Relaxed crystal structures

Rb3CuTiSe4 (P2/c), relaxed in r2SCAN:
{"group": "P2/c", "cell": {"a": 7.455, "b": 5.773, "c": 14.034, "beta": 98.63}, "sites": [["Ti", "2e", 0, 0.0162, 0.25], ["Cu", "2e", 0, 0.5125, 0.25], ["Rb", "2f", 0.5, 0.7446, 0.25], ["Rb", "4g", 0.2586, 0.7276, 0.5478], ["Se", "4g", 0.2508, 0.2547, 0.3199], ["Se", "4g", 0.9102, 0.7717, 0.3727]]}

Rb3CuTiO4 (C2/m), relaxed in r2SCAN:
{"group": "C2/m", "cell": {"a": 15.484, "b": 8.692, "c": 6.327, "beta": 102.84}, "sites": [["Rb", "4i", 0.3727, 0, 0.8282], ["Rb", "8j", 0.3349, 0.2733, 0.3101], ["Cu", "4g", 0, 0.1657, 0], ["Ti", "4i", 0.1668, 0, 0.2111], ["O", "8j", 0.1012, 0.1826, 0.2021], ["O", "4i", 0.2296, 0, 0.0065], ["O", "4i", 0.2442, 0, 0.4658]]}

Cs3CuTiS4 (P2/c), relaxed in r2SCAN:
{"group": "P2/c", "cell": {"a": 7.824, "b": 5.582, "c": 14.404, "beta": 83.5}, "sites": [["Ti", "2e", 0, -0.0063, 0.25], ["Cu", "2e", 0, 0.4921, 0.25], ["Cs", "2f", 0.5, 0.671, 0.25], ["Cs", "4g", 0.192, 0.7458, 0.4988], ["S", "4g", 0.1812, 0.2312, 0.322], ["S", "4g", 0.8552, 0.7516, 0.3595]]}

Cs3CuTiSe4 (P2/c), relaxed in r2SCAN:
{"group": "P2/c", "cell": {"a": 8.062, "b": 5.761, "c": 14.994, "beta": 81.68}, "sites": [["Ti", "2e", 0, -0.004, 0.25], ["Cu", "2e", 0, 0.4937, 0.25], ["Cs", "2f", 0.5, 0.7003, 0.25], ["Cs", "4g", 0.1895, 0.7449, 0.4961], ["Se", "4g", 0.1871, 0.2341, 0.3211], ["Se", "4g", 0.8473, 0.7524, 0.3637]]}

Rb3CuTiS4 (C2), relaxed in LDA:
{"group": "C2", "cell": {"a": 13.401, "b": 5.36, "c": 7.12, "beta": 97.97}, "sites": [["Ti", "2a", 0, 0, 0], ["Cu", "2a", 0, 0.4991, 0], ["Rb", "2b", 0, 0.6755, 0.5], ["Rb", "4c", 0.2474, 0.7602, 0.8073], ["S", "4c", 0.0766, 0.2419, 0.8056], ["S", "4c", 0.119, 0.7544, 0.1609]]}

Cs3CuTiS4 (C2), relaxed in r2SCAN:
{"group": "C2", "cell": {"a": 14.4, "b": 5.588, "c": 7.818, "beta": 96.62}, "sites": [["Ti", "2a", 0, 0, 0], ["Cu", "2a", 0, 0.4985, 0], ["Cs", "2b", 0, 0.676, 0.5], ["Cs", "4c", 0.2491, 0.7616, 0.8075], ["S", "4c", 0.0718, 0.2378, 0.8191], ["S", "4c", 0.1097, 0.7578, 0.1449]]}
